Trigonal NaLuTe2 from first principles

This crystal was derived from NaLaTe2 (R-3m; itself a constructed crystal) by replacing La by Lu.

r2SCAN: meta-GGA DFT (VASP), gave the structure
HSE06: hybrid DFT (VASP), at the r2SCAN geometry
PBEsol: plane-wave DFT (VASP), relaxed for itself

Computing times, on virtual CPUs of a shared AMD EPYC server
Method | k-points | One run
r2SCAN (VASP) | 8×8×8 | 3.4 min on 1 CPU
PBEsol (VASP) | 8×8×8 | 94 s on 1 CPU
r2SCAN+rVV10 (VASP) | 8×8×8 | 13 min on 1 CPU
OFR2 (VASP) | 8×8×8 | 84 s on 2 CPUs
HSE06 (VASP) | 4×4×4 | 5.1 min on 8 CPUs
DD-r2SCANH (VASP) | 4×4×4 | 3.7 min on 8 CPUs
HSE06+BSE (VASP) | 8×8×8 | 83 min on 16 CPUs
One run is the wall time to compute the 4-atom cell from scratch, at fixed geometry with those k-points, plus any analysis of its bands, orbitals and charges, which differs between methods. One run of DD-r2SCANH (VASP) leaves out the run for its permittivity. The time of a method with +BSE in its name includes its semilocal bands and screening, but not the run whose gap it borrows.

Spin-orbit coupling is left out of the properties listed below, though the crystal holds Te. For the thermal conductivity, force constants were fitted to randomly displaced supercells, with k-meshes of their own, for the phonons' Boltzmann equation with three-phonon, four-phonon and isotope scattering. The crystal is perfect, ordered and at its 0 K volume, and conduction and scattering by electrons are left out. With r2SCAN or PBEsol, half of about 90 measured crystals came within a fifth and nine in ten within a factor of 2, not counting the softest and most anharmonic, for which no value is given. Heat that tunnels between modes is added, by Wigner's formula. Where no program gave Born charges under r2SCAN, PBEsol's were used, which in eleven tests changed a value by up to 4%. A learned potential lacks long-range dipole forces, and is typically 10 to 25% from DFT.

The crystal is trigonal (R-3m). Its primitive cell in extended XYZ format, in Å:
4
Lattice="2.1753 3.7678 0 -2.1753 3.7678 0 0 -2.5119 7.4796" pbc="T T T"
Na 0 0 0
Te 0 0 5.457
Te 0 5.024 2.023
Lu 0 2.512 3.74

Property | r2SCAN | HSE06 | PBEsol
Band gap (eV) | 1.60 | 1.96 | 1.04
Formation energy (eV/atom) | −1.510 | n/a | −1.236
Volume per atom (Å³) | 30.65 | n/a | 29.74
Mean lattice thermal conductivity at 300 K (W/(m K)) | 2.10 | n/a | 1.83

In r2SCAN the gap is indirect; the valence edge is mainly Te p; the conduction edge is mainly Lu d.

At 0 K, PBEsol finds no imaginary vibration at the zone centre.